Relaxed surfaces of Zr2CMg6 (P-3m1)

Miller indices refer to the conventional cell with roughly a = 3.3 Å, c = 40.7 Å. A slab's termination, or an adsorbate's site, needn't be the most stable one. Unless it was free, the lattice is the bulk crystal's, which may come from another functional.

A (0001) slab (2 C, 12 Mg and 4 Zr atoms), relaxed in r2SCAN with the first 14 atoms held:
18
Lattice="3.2748 0 0 -1.6374 2.836 0 0 0 53.6341" pbc="T T F"
Mg 1.637 0.945 12.599
Zr 0 0 15.196
Mg 0 1.891 17.794
Mg 0 0 20.359
Mg 0 1.891 22.892
Mg 0 0 25.415
Mg 0 1.891 27.943
Mg 0 0 30.493
Zr 0 1.891 33.16
C 1.637 0.945 34.346
Zr 0 0 35.774
C 0 1.891 37.203
Zr 1.637 0.945 38.388
Mg 0 0 41.056
Mg 1.637 0.945 7.478
Mg 0 0 10.016
Mg 1.637 0.945 43.626
Mg 0 0 46.166

A (0001) slab (2 C, 12 Mg and 4 Zr atoms), relaxed in r2SCAN with the first 14 atoms held:
18
Lattice="3.2748 0 0 -1.6374 2.836 0 0 0 53.6227" pbc="T T F"
Zr 0 0 12.663
Mg 0 1.891 15.26
Mg 0 0 17.825
Mg 0 1.891 20.359
Mg 0 0 22.881
Mg 0 1.891 25.409
Mg 0 0 27.959
Zr 0 1.891 30.627
C 1.637 0.945 31.812
Zr 0 0 33.241
C 0 1.891 34.67
Zr 1.637 0.945 35.855
Mg 0 0 38.522
Mg 1.637 0.945 41.072
Mg 0 0 7.462
Mg 1.637 0.945 10.057
Mg 0 0 43.619
Mg 1.637 0.945 46.177

A (0001) slab (2 C, 12 Mg and 4 Zr atoms), relaxed in RPBE with the first 8 atoms held:
18
Lattice="3.3071 0 0 -1.6536 2.864 0 0 0 54.1014" pbc="T T F"
Mg 1.654 0.955 6.221
Mg 0 0 8.811
Mg 1.654 0.955 11.435
Zr 0 0 14.051
Mg 0 1.909 16.667
Mg 0 0 19.274
Mg 0 1.909 21.852
Mg 0 0 24.42
Mg 0 1.909 26.995
Mg 0 0 29.584
Zr 0 1.909 32.272
C 1.654 0.955 33.449
Zr 0 0 34.884
C 0 1.909 36.314
Zr 1.654 0.955 37.494
Mg 0 0 40.201
Mg 1.654 0.955 42.82
Mg 0 0 45.423

A (0001) slab with H added as an adsorbate (8 C, 1 H, 48 Mg and 16 Zr atoms), relaxed in RPBE with the first 40 atoms held:
73
Lattice="6.6142 0 0 -3.3071 5.7281 0 0 0 54.1014" pbc="T T F"
Mg 0 0 6.201
Mg 3.307 0 6.201
Mg -1.654 2.864 6.201
Mg 1.654 2.864 6.201
Mg 1.654 0.955 8.795
Mg 4.961 0.955 8.795
Mg 0 3.819 8.795
Mg 3.307 3.819 8.795
Mg 0 0 11.412
Mg 3.307 0 11.412
Mg -1.654 2.864 11.412
Mg 1.654 2.864 11.412
Zr 1.654 0.955 14.102
Zr 4.961 0.955 14.102
Zr 0 3.819 14.102
Zr 3.307 3.819 14.102
C 0 1.909 15.284
C 3.307 1.909 15.284
C -1.654 4.773 15.284
C 1.654 4.773 15.284
Zr 0 0 16.716
Zr 3.307 0 16.716
Zr -1.654 2.864 16.716
Zr 1.654 2.864 16.716
C 1.654 0.955 18.147
C 4.961 0.955 18.147
C 0 3.819 18.147
C 3.307 3.819 18.147
Zr 0 1.909 19.329
Zr 3.307 1.909 19.329
Zr -1.654 4.773 19.329
Zr 1.654 4.773 19.329
Mg 0 0 22.02
Mg 3.307 0 22.02
Mg -1.654 2.864 22.02
Mg 1.654 2.864 22.02
Mg 0 1.909 24.61
Mg 3.307 1.909 24.61
Mg -1.654 4.773 24.61
Mg 1.654 4.773 24.61
Mg -0.001 0.001 27.178
Mg 3.307 0.001 27.176
Mg -1.654 2.865 27.176
Mg 1.653 2.865 27.176
Mg -0.001 1.912 29.762
Mg 3.307 1.911 29.76
Mg -1.653 4.774 29.762
Mg 1.652 4.774 29.762
Mg 0.001 0.001 32.336
Mg 3.306 0.004 32.334
Mg 1.656 2.864 32.333
Mg 4.959 2.866 32.335
Mg 0.001 1.918 34.926
Mg -1.646 4.771 34.936
Mg 1.647 4.77 34.915
Mg 3.312 1.911 34.966
Zr 3.269 5.727 37.499
Zr -1.604 2.87 37.571
Zr 1.61 2.911 37.558
Zr 0.04 5.68 37.566
Mg 1.643 0.95 40.152
Mg 4.971 0.949 40.17
Mg 0.003 3.82 40.213
Mg 3.307 3.83 40.159
Mg -3.304 5.727 42.733
Mg 3.307 0.005 42.798
Mg 1.661 2.859 42.796
Mg 4.957 2.861 42.799
Mg 0.003 3.817 45.343
Mg 4.967 0.949 45.379
Mg 1.651 0.951 45.38
Mg 3.308 3.822 45.379
H -3.303 5.726 46.172

A (0001) slab with H added as an adsorbate (8 C, 1 H, 48 Mg and 16 Zr atoms), relaxed in RPBE with the first 32 atoms held:
73
Lattice="6.6142 0 0 -3.3071 5.7281 0 0 0 54.1014" pbc="T T F"
Mg 1.654 0.955 6.221
Mg 4.961 0.955 6.221
Mg 0 3.819 6.221
Mg 3.307 3.819 6.221
Mg 0 0 8.811
Mg 3.307 0 8.811
Mg -1.654 2.864 8.811
Mg 1.654 2.864 8.811
Mg 1.654 0.955 11.435
Mg 4.961 0.955 11.435
Mg 0 3.819 11.435
Mg 3.307 3.819 11.435
Zr 0 0 14.051
Zr 3.307 0 14.051
Zr -1.654 2.864 14.051
Zr 1.654 2.864 14.051
Mg 0 1.909 16.667
Mg 3.307 1.909 16.667
Mg -1.654 4.773 16.667
Mg 1.654 4.773 16.667
Mg 0 0 19.274
Mg 3.307 0 19.274
Mg -1.654 2.864 19.274
Mg 1.654 2.864 19.274
Mg 0 1.909 21.852
Mg 3.307 1.909 21.852
Mg -1.654 4.773 21.852
Mg 1.654 4.773 21.852
Mg 0 0 24.42
Mg 3.307 0 24.42
Mg -1.654 2.864 24.42
Mg 1.654 2.864 24.42
Mg -0.002 1.91 26.988
Mg 3.305 1.91 26.988
Mg -1.656 4.775 26.988
Mg 1.652 4.775 26.988
Mg 3.304 0.002 29.57
Mg 6.611 0.002 29.57
Mg 1.65 2.866 29.57
Mg 4.957 2.866 29.57
Zr -0.003 1.912 32.257
Zr 3.303 1.912 32.257
Zr -1.657 4.776 32.256
Zr 1.65 4.775 32.257
C 1.65 0.956 33.439
C 4.957 0.957 33.437
C -0.005 3.821 33.439
C 3.304 3.821 33.439
Zr 3.302 0.002 34.872
Zr 6.611 0.002 34.872
Zr 1.65 2.866 34.874
Zr 4.957 2.867 34.872
C -0.004 1.912 36.3
C 3.303 1.912 36.3
C -1.658 4.776 36.307
C 1.65 4.775 36.3
Zr 1.65 0.958 37.49
Zr 4.957 0.957 37.476
Zr -0.003 3.82 37.49
Zr 3.302 3.82 37.49
Mg 0 0 40.182
Mg 3.304 0 40.182
Mg -1.655 2.866 40.182
Mg 1.652 2.865 40.212
Mg 4.962 0.954 42.745
Mg 1.655 0.951 42.808
Mg 0 3.819 42.808
Mg 3.311 3.819 42.808
Mg -1.651 2.888 45.404
Mg 1.657 2.862 45.371
Mg -3.282 5.714 45.404
Mg -0.019 5.714 45.404
H 4.964 0.953 46.084

A (0001) slab with N added as an adsorbate (8 C, 48 Mg, 1 N and 16 Zr atoms), relaxed in RPBE with the first 40 atoms held:
73
Lattice="6.6142 0 0 -3.3071 5.7281 0 0 0 54.1014" pbc="T T F"
Mg 0 0 6.201
Mg 3.307 0 6.201
Mg -1.654 2.864 6.201
Mg 1.654 2.864 6.201
Mg 1.654 0.955 8.795
Mg 4.961 0.955 8.795
Mg 0 3.819 8.795
Mg 3.307 3.819 8.795
Mg 0 0 11.412
Mg 3.307 0 11.412
Mg -1.654 2.864 11.412
Mg 1.654 2.864 11.412
Zr 1.654 0.955 14.102
Zr 4.961 0.955 14.102
Zr 0 3.819 14.102
Zr 3.307 3.819 14.102
C 0 1.909 15.284
C 3.307 1.909 15.284
C -1.654 4.773 15.284
C 1.654 4.773 15.284
Zr 0 0 16.716
Zr 3.307 0 16.716
Zr -1.654 2.864 16.716
Zr 1.654 2.864 16.716
C 1.654 0.955 18.147
C 4.961 0.955 18.147
C 0 3.819 18.147
C 3.307 3.819 18.147
Zr 0 1.909 19.329
Zr 3.307 1.909 19.329
Zr -1.654 4.773 19.329
Zr 1.654 4.773 19.329
Mg 0 0 22.02
Mg 3.307 0 22.02
Mg -1.654 2.864 22.02
Mg 1.654 2.864 22.02
Mg 0 1.909 24.61
Mg 3.307 1.909 24.61
Mg -1.654 4.773 24.61
Mg 1.654 4.773 24.61
Mg 3.307 0 27.175
Mg -1.654 2.865 27.174
Mg 1.654 2.865 27.174
Mg -3.307 5.727 27.174
Mg 0 1.909 29.759
Mg 3.307 1.908 29.76
Mg -1.653 4.774 29.76
Mg 1.653 4.774 29.76
Mg 3.307 0 32.336
Mg 1.656 2.865 32.329
Mg 4.958 2.865 32.329
Mg 3.307 5.725 32.329
Mg 0 1.909 34.917
Mg 3.307 1.911 34.931
Mg -1.655 4.773 34.931
Mg 1.655 4.773 34.931
Zr 3.307 0 37.53
Zr 0 0.061 37.556
Zr -1.601 2.834 37.556
Zr 1.601 2.834 37.556
Mg 3.307 3.819 40.115
Mg 1.678 0.94 40.166
Mg 4.936 0.94 40.166
Mg 0 3.847 40.166
Mg 0 0.009 42.653
Mg -1.646 2.859 42.653
Mg 1.646 2.859 42.653
Mg 3.307 0 42.933
N 3.307 0 45.023
Mg 3.307 3.819 45.192
Mg 1.592 0.99 45.356
Mg 5.022 0.99 45.356
Mg 0 3.747 45.356

A (0001) slab with N added as an adsorbate (8 C, 48 Mg, 1 N and 16 Zr atoms), relaxed in RPBE with the first 32 atoms held:
73
Lattice="6.6142 0 0 -3.3071 5.7281 0 0 0 54.1014" pbc="T T F"
Mg 1.654 0.955 6.221
Mg 4.961 0.955 6.221
Mg 0 3.819 6.221
Mg 3.307 3.819 6.221
Mg 0 0 8.811
Mg 3.307 0 8.811
Mg -1.654 2.864 8.811
Mg 1.654 2.864 8.811
Mg 1.654 0.955 11.435
Mg 4.961 0.955 11.435
Mg 0 3.819 11.435
Mg 3.307 3.819 11.435
Zr 0 0 14.051
Zr 3.307 0 14.051
Zr -1.654 2.864 14.051
Zr 1.654 2.864 14.051
Mg 0 1.909 16.667
Mg 3.307 1.909 16.667
Mg -1.654 4.773 16.667
Mg 1.654 4.773 16.667
Mg 0 0 19.274
Mg 3.307 0 19.274
Mg -1.654 2.864 19.274
Mg 1.654 2.864 19.274
Mg 0 1.909 21.852
Mg 3.307 1.909 21.852
Mg -1.654 4.773 21.852
Mg 1.654 4.773 21.852
Mg 0 0 24.42
Mg 3.307 0 24.42
Mg -1.654 2.864 24.42
Mg 1.654 2.864 24.42
Mg -0.001 1.91 26.988
Mg 3.306 1.91 26.988
Mg -1.655 4.774 26.989
Mg 1.652 4.774 26.988
Mg 3.305 0.002 29.572
Mg 6.612 0.002 29.572
Mg 1.651 2.865 29.573
Mg 4.958 2.865 29.572
Zr -0.002 1.911 32.26
Zr 3.304 1.911 32.26
Zr -1.656 4.775 32.259
Zr 1.651 4.775 32.26
C 1.651 0.955 33.442
C 4.958 0.956 33.442
C -0.003 3.82 33.442
C 3.305 3.821 33.442
Zr 3.303 0.001 34.876
Zr 6.613 0.001 34.876
Zr 1.651 2.866 34.878
Zr 4.958 2.867 34.876
C -0.001 1.912 36.306
C 3.302 1.912 36.306
C -1.656 4.775 36.314
C 1.651 4.773 36.306
Zr 1.651 0.959 37.496
Zr 4.958 0.956 37.475
Zr -0.001 3.819 37.496
Zr 3.302 3.819 37.496
Mg 3.322 0.011 40.186
Mg 6.597 0.01 40.186
Mg 4.959 2.846 40.186
Mg 1.652 2.865 40.169
Mg 1.652 0.939 42.69
Mg -0.013 3.826 42.687
Mg 3.32 3.828 42.69
Mg 4.963 0.954 42.983
N 4.96 0.955 45.068
Mg 1.653 2.864 45.219
Mg -1.654 2.936 45.402
Mg -3.248 5.694 45.421
Mg -0.062 5.692 45.402

A (0001) slab with N added as an adsorbate (8 C, 48 Mg, 1 N and 16 Zr atoms), relaxed in RPBE with the first 40 atoms held:
73
Lattice="6.6142 0 0 -3.3071 5.7281 0 0 0 54.1014" pbc="T T F"
Mg 0 0 6.201
Mg 3.307 0 6.201
Mg -1.654 2.864 6.201
Mg 1.654 2.864 6.201
Mg 1.654 0.955 8.795
Mg 4.961 0.955 8.795
Mg 0 3.819 8.795
Mg 3.307 3.819 8.795
Mg 0 0 11.412
Mg 3.307 0 11.412
Mg -1.654 2.864 11.412
Mg 1.654 2.864 11.412
Zr 1.654 0.955 14.102
Zr 4.961 0.955 14.102
Zr 0 3.819 14.102
Zr 3.307 3.819 14.102
C 0 1.909 15.284
C 3.307 1.909 15.284
C -1.654 4.773 15.284
C 1.654 4.773 15.284
Zr 0 0 16.716
Zr 3.307 0 16.716
Zr -1.654 2.864 16.716
Zr 1.654 2.864 16.716
C 1.654 0.955 18.147
C 4.961 0.955 18.147
C 0 3.819 18.147
C 3.307 3.819 18.147
Zr 0 1.909 19.329
Zr 3.307 1.909 19.329
Zr -1.654 4.773 19.329
Zr 1.654 4.773 19.329
Mg 0 0 22.02
Mg 3.307 0 22.02
Mg -1.654 2.864 22.02
Mg 1.654 2.864 22.02
Mg 0 1.909 24.61
Mg 3.307 1.909 24.61
Mg -1.654 4.773 24.61
Mg 1.654 4.773 24.61
Mg 0 0 27.177
Mg 3.307 0 27.176
Mg -1.653 2.864 27.177
Mg 1.653 2.864 27.177
Mg 0 1.909 29.76
Mg 3.307 1.908 29.76
Mg -1.652 4.774 29.76
Mg 1.652 4.774 29.76
Mg 0 0 32.334
Mg 3.307 0 32.334
Mg -1.653 2.864 32.334
Mg 1.653 2.864 32.334
Mg 0 1.909 34.946
Mg 3.307 1.908 34.931
Mg -1.652 4.774 34.931
Mg 1.652 4.774 34.931
Zr 1.704 2.893 37.546
Zr 4.91 2.893 37.546
Zr 3.307 5.67 37.546
Zr 3.307 0 37.575
Mg 1.65 0.957 40.148
Mg 4.964 0.957 40.148
Mg 0 3.814 40.148
Mg 3.307 3.819 40.213
Mg 3.307 0 42.664
Mg 0 0.098 42.832
Mg -1.569 2.815 42.832
Mg 1.569 2.815 42.832
N 0 1.909 44.154
Mg 1.614 0.977 45.314
Mg 5 0.977 45.314
Mg 0 3.774 45.314
Mg 3.307 3.819 45.576
